Relaxed structures from a DFT study of one added water molecule (whole or as two hydroxyls) in amorphous In-Ga-Zn oxide (In:Ga:Zn = 3:2:1)

They can include metastable forms and reference structures, such as a clean host or a free molecule. Learned potentials proposed many of the starting structures, and made any amorphous part.

A periodic cell (Ga24H2In36O103Zn12), relaxed in r2SCAN:
177
Lattice="12.9798 0 0 0 12.9798 0 0 0 12.9798" pbc="T T T"
O 2.348 3.279 0.022
Ga 0.318 7.433 0.009
In 1.653 10.835 0.001
O 3.709 11.201 0.132
O 1.807 6.403 0.25
H 11.239 8.946 0.212
O 4.515 4.944 0.253
In 8.077 3.314 0.522
O 11.599 9.799 0.487
Ga 10.034 1.1 0.567
In 8.188 7.586 0.551
In 10.917 5.083 0.726
O 1.165 8.945 0.69
O 8.19 1.138 0.77
In 4.554 2.918 0.763
O 4.304 8.535 0.864
Ga 0.952 3.773 1.134
O 8.894 5.452 1.101
Zn 4.081 12.964 1.094
O 10.182 2.861 1.248
O 12.033 6.886 1.213
O 11.204 12.82 1.154
In 9.95 10.84 1.334
In 0.277 0.397 1.547
Ga 5.681 5.785 1.493
Zn 2.734 7.607 1.54
Ga 4.655 10.143 1.656
O 0.762 11.367 1.815
O 0.121 2.367 2.034
O 6.718 4.112 2.03
O 9.227 8.71 1.965
O 2.439 0.391 2.135
O 5.418 1.475 2.145
O 5.377 11.839 2.093
In 7.094 0.17 2.295
In 12.926 9.452 2.529
O 1.461 4.808 2.612
O 4.233 6.311 2.598
O 6.906 6.792 2.602
O 8.415 11.584 2.563
O 3.901 3.439 2.731
O 11.412 4.792 2.902
O 3.201 10.372 2.931
In 0.001 6.261 3.069
O 1.481 7.805 3.057
O 11.089 10.441 3.076
In 11.367 2.745 3.153
In 8.18 5.203 3.239
O 5.81 9.531 3.162
Ga 3.167 4.995 3.342
Ga 1.82 11.809 3.438
In 3.392 1.604 3.56
Zn 6.162 2.83 3.563
Ga 10.029 8.189 3.579
O 10.481 0.922 3.808
O 0.223 0.087 3.915
In 5.565 7.609 3.948
O 11.856 7.973 3.86
In 7.641 10.242 3.935
O 7.527 1.296 4.163
In 4.662 11.295 4.203
O 9.448 6.492 4.287
O 0.86 10.425 4.317
In 11.39 12.012 4.27
O 9.339 3.591 4.494
In 2.389 9.013 4.613
O 3.088 12.705 4.619
Ga 9.182 1.714 4.819
O 6.665 4.377 4.857
Zn 10.861 5.206 4.866
O 3.817 7.548 4.922
O 9.107 9.174 4.863
O 6.516 11.75 4.923
O 4.943 1.895 4.984
O 1.988 2.321 5.063
O 3.175 4.815 5.199
O 12.834 5.636 5.208
Ga 0.468 1.304 5.278
O 12.24 2.714 5.31
Zn 12.595 7.593 5.71
O 6.487 8.367 5.706
O 3.859 10.208 5.79
In 6.397 0.534 6
In 1.165 4.148 5.97
Zn 8.372 7.853 6.127
In 5.023 3.687 6.173
O 1.408 8.006 6.236
O 11.094 11.542 6.244
Zn 3.04 1.064 6.373
In 8.248 4.204 6.369
O 9.654 1.612 6.622
In 3.369 6.541 6.615
O 10.434 4.752 6.817
O 11.018 7.788 6.839
O 1 0.515 6.905
O 6.814 2.37 6.91
O 7.971 6.177 6.988
O 4.523 12.973 7.222
Ga 5.643 8.661 7.294
Ga 4.155 11.171 7.299
In 11.308 2.896 7.401
O 7.845 12.472 7.405
O 3.712 2.67 7.457
O 5.101 5.359 7.499
O 2.018 5.369 7.626
Zn 1.527 9.276 7.608
In 10.641 9.769 7.592
O 8.565 9.375 7.711
In 12.461 12.181 7.705
O 0.448 3.199 7.835
O 3.944 8.153 7.84
Ga 9.52 0.213 7.933
Ga 10.768 6.279 7.869
O 5.761 10.426 7.904
O 12.767 10.14 8.134
Ga 7.534 10.874 8.229
Ga 6.673 5.948 8.328
O 2.665 10.719 8.277
O 11.68 1.061 8.415
O 7.957 3.983 8.517
Ga 7.267 2.272 8.712
O 6.471 7.792 8.722
Ga 0.648 1.615 8.837
O 10.307 11.7 8.766
Zn 4.262 1.109 8.916
In 2.824 3.885 8.926
Zn 0.935 6.339 8.957
O 12.08 5.958 9.106
O 9.574 6.682 9.249
O 8.752 1.266 9.293
O 1.496 8.14 9.318
O 2.47 1.816 9.546
O 10.738 3.446 9.546
O 0.654 12.684 9.508
O 5.906 1.645 9.712
In 8.232 8.313 9.714
O 10.723 9.048 9.758
Ga 2.162 11.661 9.759
In 3.499 8.404 9.856
O 7.874 10.432 10.061
In 9.038 4.859 10.195
O 7.104 5.764 10.181
In 12.869 9.406 10.164
O 1.4 4.919 10.327
O 3.705 12.461 10.283
Ga 9.827 2.12 10.499
O 4.041 4.163 10.568
Zn 9.988 10.841 10.568
O 0.166 2.151 10.691
In 12.386 4.282 10.72
Ga 10.73 7.284 10.797
O 1.681 10.335 10.949
O 4.761 9.601 10.969
In 12.371 0.192 11.211
O 4.195 6.991 11.232
O 11.918 11.095 11.299
In 5.746 4.965 11.45
O 12.433 7.787 11.423
O 8.8 3.268 11.511
O 10.689 5.507 11.519
Ga 4.601 11.373 11.466
Zn 5.965 1.222 11.589
In 2.24 1.677 11.635
O 9.113 7.871 11.629
O 10.548 0.992 11.717
In 2.807 5.282 11.888
Ga 7.447 10.797 11.901
O 6.212 12.182 11.851
H 11.784 10.663 12.218
Ga 5.282 8.202 12.299
O 6.263 3.044 12.393
O 9.164 11.165 12.367
O 1.062 0.062 12.501
O 4.123 1.206 12.513
O 6.816 9.283 12.761
O 12.668 4.283 12.881
O 6.393 6.645 12.891

A periodic cell (Ga24H2In36O103Zn12), relaxed in HSE06:
177
Lattice="12.9798 0 0 0 12.9798 0 0 0 12.9798" pbc="T T T"
O 2.338 3.281 0.017
Ga 0.31 7.456 0.019
In 1.651 10.833 0.025
H 11.259 9.009 0.114
O 1.82 6.455 0.203
O 3.696 11.212 0.153
O 4.514 4.942 0.262
O 11.597 9.846 0.447
In 8.079 3.319 0.509
In 8.233 7.567 0.466
Ga 10.037 1.111 0.552
In 10.919 5.076 0.737
O 1.138 8.961 0.726
O 8.195 1.15 0.769
In 4.571 2.924 0.776
O 4.313 8.556 0.87
O 8.9 5.445 1.09
O 11.205 12.84 1.149
Zn 4.078 12.971 1.117
Ga 0.952 3.75 1.152
O 12.049 6.851 1.212
O 10.179 2.861 1.25
In 9.948 10.832 1.317
In 0.274 0.391 1.549
Ga 5.682 5.789 1.509
Zn 2.738 7.599 1.549
Ga 4.632 10.154 1.683
O 0.77 11.38 1.824
O 9.248 8.674 1.9
O 6.733 4.105 2.031
O 5.43 1.478 2.146
O 0.128 2.349 2.051
O 5.378 11.838 2.112
O 2.439 0.404 2.154
In 7.097 0.175 2.277
In 12.924 9.464 2.544
O 8.391 11.571 2.519
O 1.47 4.824 2.59
O 4.216 6.309 2.598
O 3.887 3.428 2.731
O 6.873 6.763 2.661
O 11.437 4.762 2.901
O 3.197 10.38 2.953
O 11.094 10.471 3.049
In 11.369 2.724 3.143
In 0.005 6.26 3.064
O 1.474 7.806 3.069
In 8.166 5.198 3.234
O 5.792 9.528 3.185
Ga 3.166 4.987 3.346
Ga 1.819 11.818 3.449
Ga 10.001 8.147 3.531
In 3.383 1.611 3.577
Zn 6.176 2.813 3.574
O 10.492 0.919 3.823
O 11.835 7.974 3.827
O 0.226 0.088 3.932
In 7.618 10.266 3.904
In 5.547 7.615 3.975
O 7.537 1.266 4.167
O 9.466 6.452 4.245
In 4.646 11.291 4.226
O 0.86 10.424 4.306
In 11.41 12.008 4.269
O 9.331 3.578 4.521
In 2.373 9.008 4.628
O 3.091 12.712 4.621
Ga 9.186 1.703 4.826
O 9.046 9.136 4.782
O 6.669 4.343 4.87
Zn 10.877 5.179 4.855
O 3.797 7.546 4.935
O 6.498 11.738 4.936
O 4.937 1.892 4.992
O 1.984 2.33 5.071
O 3.167 4.815 5.205
O 12.852 5.638 5.195
Ga 0.468 1.312 5.287
O 12.238 2.712 5.317
Zn 12.586 7.603 5.682
O 6.448 8.332 5.746
O 3.822 10.222 5.801
In 6.381 0.529 5.994
In 1.174 4.161 5.976
Zn 8.347 7.878 6.127
In 5.037 3.674 6.191
O 1.386 8.036 6.247
O 11.148 11.509 6.229
Zn 3.032 1.066 6.384
In 8.257 4.21 6.36
O 9.677 1.583 6.622
In 3.391 6.53 6.626
O 10.477 4.758 6.822
O 11.008 7.805 6.817
O 0.997 0.517 6.905
O 6.804 2.345 6.916
O 7.976 6.17 6.967
O 4.51 12.964 7.233
Ga 5.654 8.64 7.346
Ga 4.148 11.161 7.314
In 11.32 2.891 7.396
O 7.822 12.471 7.4
O 3.71 2.685 7.471
O 5.13 5.367 7.473
O 2.019 5.391 7.644
Zn 1.516 9.278 7.641
In 10.665 9.778 7.585
O 8.585 9.398 7.677
In 12.453 12.201 7.715
O 0.464 3.212 7.829
Ga 10.755 6.301 7.849
Ga 9.482 0.21 7.925
O 3.967 8.112 7.882
O 5.757 10.415 7.908
O 12.769 10.167 8.166
Ga 7.528 10.867 8.208
Ga 6.693 5.958 8.321
O 2.682 10.702 8.318
O 11.723 1.087 8.421
O 8.026 3.944 8.48
Ga 7.276 2.269 8.707
O 6.537 7.792 8.748
O 10.312 11.724 8.731
Ga 0.648 1.624 8.844
Zn 4.266 1.122 8.918
In 2.794 3.885 8.931
Zn 0.917 6.344 8.986
O 12.027 6.128 9.173
O 9.535 6.646 9.213
O 8.758 1.262 9.295
O 1.499 8.15 9.356
O 10.769 3.449 9.55
O 0.662 12.696 9.51
O 2.47 1.83 9.563
O 5.914 1.657 9.712
In 8.314 8.344 9.694
O 10.704 9.045 9.716
Ga 2.153 11.658 9.777
In 3.495 8.381 9.879
O 7.893 10.446 10.033
In 9.036 4.844 10.186
O 7.078 5.661 10.152
In 12.852 9.423 10.176
O 1.361 4.914 10.339
O 3.681 12.47 10.316
Ga 9.841 2.123 10.487
Zn 9.982 10.866 10.543
O 4.009 4.2 10.56
O 0.179 2.148 10.705
Ga 10.8 7.208 10.709
In 12.387 4.239 10.776
O 4.714 9.604 10.99
O 1.63 10.368 10.983
In 12.387 0.2 11.213
O 4.22 6.987 11.243
O 11.888 11.124 11.269
O 8.809 3.261 11.501
In 5.717 4.976 11.456
O 10.709 5.467 11.512
O 12.41 7.84 11.453
Ga 4.581 11.373 11.482
Zn 5.956 1.23 11.587
In 2.248 1.67 11.646
O 9.166 7.81 11.572
O 10.569 1.007 11.708
O 6.201 12.166 11.844
In 2.789 5.265 11.901
Ga 7.443 10.794 11.872
H 11.767 10.703 12.192
Ga 5.288 8.203 12.307
O 6.262 3.06 12.396
O 9.151 11.161 12.356
O 1.057 0.077 12.512
O 4.125 1.223 12.534
O 6.853 9.242 12.68
O 12.661 4.255 12.912
O 6.403 6.637 12.915

A periodic cell (Ga24H2In36O103Zn12), relaxed in r2SCAN:
177
Lattice="12.9798 0 0 0 12.9798 0 0 0 12.9798" pbc="T T T"
O 2.373 3.299 0.032
In 1.63 10.898 -0.001
O 1.893 6.638 0.145
O 3.682 11.214 0.126
O 4.527 4.972 0.292
H 12.181 9.543 0.304
Ga 10.042 1.085 0.575
In 8.099 3.31 0.551
In 8.219 7.591 0.564
O 0.64 9.134 0.61
In 10.941 5.054 0.693
O 8.203 1.141 0.821
In 4.581 2.933 0.763
O 4.257 8.562 0.842
Ga 0.955 3.754 1.13
O 8.926 5.459 1.107
Zn 4.1 12.972 1.091
O 10.211 2.865 1.24
O 12.058 6.829 1.194
O 11.183 12.814 1.232
In 9.887 10.799 1.303
In 0.252 0.407 1.54
Ga 5.728 5.774 1.525
Zn 2.859 7.473 1.615
Ga 4.684 10.142 1.647
O 0.797 11.389 1.853
O 6.743 4.128 2.044
O 9.241 8.719 1.982
O 5.408 11.838 2.045
O 2.439 0.422 2.114
O 0.131 2.381 2.06
O 5.414 1.467 2.151
In 7.117 0.151 2.35
O 1.532 4.89 2.513
O 4.268 6.32 2.619
O 6.948 6.79 2.627
O 3.959 3.47 2.744
In 0.072 9.469 2.711
O 8.49 11.589 2.667
O 11.451 4.813 2.897
O 3.227 10.396 2.927
In 0.032 6.27 3.05
O 1.549 7.858 3.017
O 11.172 10.409 2.953
O 5.837 9.54 3.148
In 11.349 2.77 3.154
In 8.236 5.214 3.249
Ga 3.193 4.996 3.361
Ga 1.831 11.857 3.449
In 3.407 1.629 3.523
Zn 6.154 2.855 3.561
Ga 10.083 8.214 3.582
O 10.439 0.944 3.82
O 0.18 0.07 3.895
O 11.916 7.971 3.886
In 5.627 7.629 3.962
In 7.649 10.229 4.02
O 7.499 1.362 4.151
In 4.682 11.348 4.168
In 11.283 12.021 4.174
O 9.487 6.535 4.312
O 9.355 3.648 4.388
O 0.96 10.455 4.405
In 2.505 9.05 4.641
O 3.097 12.74 4.603
Ga 9.148 1.792 4.78
O 6.538 11.843 4.817
O 6.67 4.365 4.881
Zn 10.899 5.214 4.869
O 3.879 7.544 4.927
O 9.199 9.209 4.882
O 4.916 1.887 4.989
O 1.961 2.376 4.968
Ga 0.453 1.349 5.192
O 3.192 4.85 5.209
O 12.901 5.622 5.192
O 12.184 2.705 5.285
Zn 12.666 7.553 5.742
O 6.583 8.447 5.66
O 3.954 10.25 5.775
In 6.397 0.571 6.009
In 1.21 4.142 6.022
Zn 8.439 7.798 6.103
In 5.019 3.696 6.165
O 1.48 8.022 6.233
O 11.126 11.497 6.169
Zn 3.072 1.071 6.302
In 8.273 4.142 6.397
O 9.45 1.882 6.607
In 3.365 6.581 6.63
O 1.034 0.574 6.814
O 10.435 4.744 6.795
O 7.903 6.133 6.949
O 11.101 7.764 6.862
O 6.708 2.42 6.96
O 4.524 0.004 7.229
Ga 5.774 8.714 7.288
Ga 4.26 11.158 7.322
O 7.823 12.569 7.307
O 3.612 2.704 7.374
In 11.277 2.848 7.403
In 12.562 12.206 7.526
O 5.022 5.28 7.645
Zn 1.529 9.3 7.616
In 10.63 9.751 7.562
O 2.044 5.373 7.652
O 8.56 9.266 7.683
O 0.384 3.118 7.791
O 4.028 8.211 7.778
Ga 9.498 0.294 7.91
Ga 10.839 6.241 7.871
O 5.911 10.477 7.875
O 12.759 10.193 8.105
O 11.335 0.822 8.209
Ga 7.778 10.941 8.243
O 2.717 10.724 8.254
Ga 6.675 5.886 8.351
O 7.92 4.014 8.556
O 9.767 11.519 8.646
Ga 7.229 2.3 8.738
O 6.452 7.739 8.71
Ga 0.919 1.688 8.813
Zn 4.287 1.06 8.917
In 3.099 4.019 8.919
O 12.197 5.752 8.976
Zn 0.986 6.377 9.033
O 9.65 6.665 9.24
O 8.687 1.274 9.325
O 1.548 8.188 9.311
O 0.732 12.802 9.342
O 10.735 3.381 9.537
O 2.616 1.938 9.592
O 5.865 1.701 9.744
In 8.22 8.261 9.681
Ga 2.157 11.672 9.709
In 3.589 8.373 9.796
O 10.711 9.034 9.755
O 7.812 10.336 10.094
In 9.079 4.87 10.202
O 7.162 5.811 10.214
In 12.819 9.48 10.164
O 1.488 4.924 10.335
O 3.674 12.487 10.284
Ga 9.781 2.112 10.53
Zn 9.924 10.862 10.55
O 0.201 2.147 10.582
O 4.133 4.187 10.652
In 12.431 4.279 10.651
Ga 10.709 7.346 10.857
O 1.611 10.429 10.947
O 4.737 9.617 10.974
O 11.828 11.231 11.001
In 12.377 0.21 11.087
O 4.275 6.989 11.207
O 12.499 7.71 11.291
O 8.811 3.303 11.539
In 5.815 5.021 11.504
O 10.738 5.518 11.495
Ga 4.572 11.389 11.457
Zn 5.967 1.234 11.603
O 9.061 7.834 11.618
O 10.589 1.041 11.743
In 2.261 1.692 11.652
O 6.18 12.196 11.827
In 2.836 5.307 11.918
Ga 7.401 10.792 11.89
H 11.478 10.502 12.243
Ga 5.284 8.222 12.307
O 6.288 3.058 12.42
O 9.084 11.259 12.378
O 1.021 0.102 12.481
O 4.132 1.221 12.524
O 12.717 4.282 12.84
O 6.784 9.309 12.821
O 6.409 6.666 12.935
Ga 0.269 7.422 12.936
O 11.268 9.821 12.978

A periodic cell (Ga24H2In36O103Zn12), relaxed in HSE06:
177
Lattice="12.9798 0 0 0 12.9798 0 0 0 12.9798" pbc="T T T"
O 2.361 3.309 0.021
In 1.626 10.903 0.009
O 1.897 6.666 0.116
O 3.667 11.224 0.141
O 4.528 4.968 0.294
H 12.177 9.572 0.299
In 8.101 3.319 0.539
In 8.231 7.583 0.523
Ga 10.048 1.103 0.561
O 0.62 9.152 0.618
In 10.943 5.049 0.696
O 8.211 1.158 0.814
In 4.591 2.938 0.771
O 4.265 8.58 0.858
Zn 4.089 0 1.109
Ga 0.945 3.754 1.128
O 8.93 5.457 1.102
O 10.207 2.871 1.239
O 12.071 6.808 1.183
O 11.191 12.838 1.212
In 9.883 10.806 1.296
In 0.252 0.408 1.548
Ga 5.728 5.771 1.54
Zn 2.858 7.468 1.615
Ga 4.661 10.155 1.676
O 9.26 8.698 1.934
O 0.807 11.402 1.852
O 6.753 4.121 2.045
O 2.438 0.436 2.135
O 5.422 1.474 2.146
O 0.127 2.376 2.053
O 5.398 11.841 2.07
In 7.11 0.164 2.313
O 1.531 4.902 2.496
O 4.254 6.31 2.617
O 8.444 11.581 2.609
O 3.938 3.457 2.736
O 6.921 6.763 2.676
In 0.057 9.482 2.712
O 11.476 4.795 2.885
O 11.173 10.452 2.939
In 0.032 6.275 3.04
O 1.531 7.871 3.01
O 3.223 10.405 2.951
In 11.351 2.76 3.145
In 8.231 5.203 3.245
O 5.824 9.538 3.168
Ga 3.187 4.985 3.359
In 3.404 1.634 3.54
Ga 1.834 11.864 3.453
Zn 6.172 2.835 3.571
Ga 10.054 8.177 3.551
O 10.455 0.935 3.832
O 0.192 0.079 3.904
O 11.895 7.976 3.859
In 5.606 7.634 3.979
In 7.633 10.254 3.98
O 7.508 1.324 4.145
In 4.671 11.342 4.197
In 11.321 12.023 4.192
O 9.5 6.503 4.277
O 9.357 3.635 4.37
O 0.952 10.458 4.388
O 3.101 12.744 4.604
In 2.481 9.048 4.651
Ga 9.151 1.785 4.768
O 9.132 9.174 4.817
O 6.693 4.323 4.9
Zn 10.91 5.194 4.852
O 3.85 7.542 4.921
O 6.52 11.812 4.855
O 4.919 1.885 4.993
O 1.966 2.381 4.99
Ga 0.459 1.357 5.203
O 3.194 4.843 5.207
O 12.916 5.625 5.178
O 12.185 2.703 5.277
Zn 12.661 7.561 5.721
O 6.536 8.386 5.701
O 3.914 10.256 5.788
In 6.398 0.559 6.007
In 1.22 4.157 6.019
Zn 8.408 7.809 6.103
In 5.041 3.677 6.184
O 1.468 8.042 6.242
O 11.167 11.466 6.166
Zn 3.071 1.066 6.315
In 8.294 4.133 6.394
O 9.445 1.895 6.593
In 3.398 6.57 6.63
O 1.029 0.561 6.809
O 10.459 4.741 6.787
O 7.94 6.118 6.949
O 11.115 7.772 6.872
O 6.701 2.39 6.968
O 4.52 12.97 7.236
Ga 5.778 8.694 7.333
Ga 4.258 11.147 7.334
O 7.829 12.571 7.302
O 3.64 2.699 7.406
In 11.283 2.848 7.388
In 12.562 12.212 7.533
O 5.06 5.293 7.601
Zn 1.526 9.296 7.646
In 10.651 9.754 7.578
O 2.068 5.373 7.652
O 8.582 9.284 7.662
O 0.391 3.106 7.773
O 4.045 8.171 7.821
Ga 9.497 0.302 7.905
Ga 10.846 6.24 7.864
O 5.913 10.466 7.874
O 12.762 10.211 8.135
O 11.332 0.828 8.165
Ga 7.784 10.944 8.225
Ga 6.702 5.882 8.342
O 2.729 10.714 8.286
O 7.949 3.991 8.534
O 9.777 11.527 8.629
Ga 7.237 2.292 8.735
O 6.511 7.729 8.727
Ga 0.909 1.697 8.834
Zn 4.293 1.075 8.916
In 3.076 4.009 8.93
O 12.195 5.767 8.987
Zn 0.992 6.373 9.034
O 9.656 6.652 9.235
O 8.698 1.274 9.323
O 1.549 8.189 9.34
O 0.728 12.814 9.345
O 10.747 3.38 9.531
O 2.606 1.946 9.612
O 5.877 1.699 9.746
In 8.273 8.289 9.659
O 10.701 9.035 9.746
Ga 2.148 11.678 9.718
In 3.575 8.366 9.822
O 7.822 10.347 10.074
In 9.079 4.862 10.191
O 7.151 5.744 10.202
In 12.803 9.497 10.179
O 1.48 4.92 10.344
O 3.656 12.495 10.305
Ga 9.789 2.119 10.521
Zn 9.919 10.891 10.542
O 0.19 2.147 10.584
O 4.125 4.233 10.634
In 12.425 4.282 10.656
Ga 10.717 7.326 10.844
O 4.7 9.624 10.989
O 1.576 10.458 10.965
O 11.818 11.25 10.993
In 12.386 0.216 11.107
O 4.282 7.002 11.226
O 12.482 7.739 11.303
O 8.82 3.304 11.533
In 5.804 5.029 11.513
O 10.739 5.509 11.489
Ga 4.555 11.393 11.47
Zn 5.958 1.24 11.604
O 9.068 7.815 11.592
O 10.595 1.048 11.73
In 2.263 1.695 11.665
O 6.17 12.183 11.831
In 2.831 5.304 11.924
Ga 7.396 10.787 11.871
H 11.477 10.531 12.238
Ga 5.281 8.229 12.32
O 6.288 3.073 12.424
O 9.072 11.252 12.375
O 1.021 0.122 12.49
O 4.128 1.237 12.541
O 12.703 4.27 12.839
O 6.802 9.285 12.775
Ga 0.267 7.44 12.938
O 6.411 6.661 12.958
O 11.273 9.86 12.975
